Relaxed surfaces of Tl2ZrTeO6 (R3)

Miller indices refer to the conventional cell with roughly a = 5.5 Å, c = 21.2 Å. A slab's termination, or an adsorbate's site, needn't be the most stable one. Unless it was free, the lattice is the bulk crystal's, which may come from another functional.

A (0001) slab (12 O, 2 Te, 4 Tl and 2 Zr atoms), relaxed in r2SCAN with the first 8 atoms held:
20
Lattice="5.4666 0 0 -2.7333 4.7342 0 0 0 27.2554" pbc="T T F"
O 3.367 0.11 11.153
O 1.145 1.764 11.153
O 3.688 2.861 11.153
Tl 0 0 12.643
Tl 0 3.156 14.613
O 1.588 0.181 16.077
O 4.516 1.284 16.077
O 2.096 3.268 16.077
Tl 0 0 7.496
O 2.088 0.113 8.969
O 4.325 1.751 8.969
O 1.787 2.87 8.969
Te 2.733 1.578 10.061
Zr 0 3.156 10.055
Te 0 0 17.17
Zr 2.733 1.578 17.171
O 3.875 0.176 18.261
O 0.949 1.291 18.261
O 3.377 3.267 18.261
Tl 0 3.156 19.733
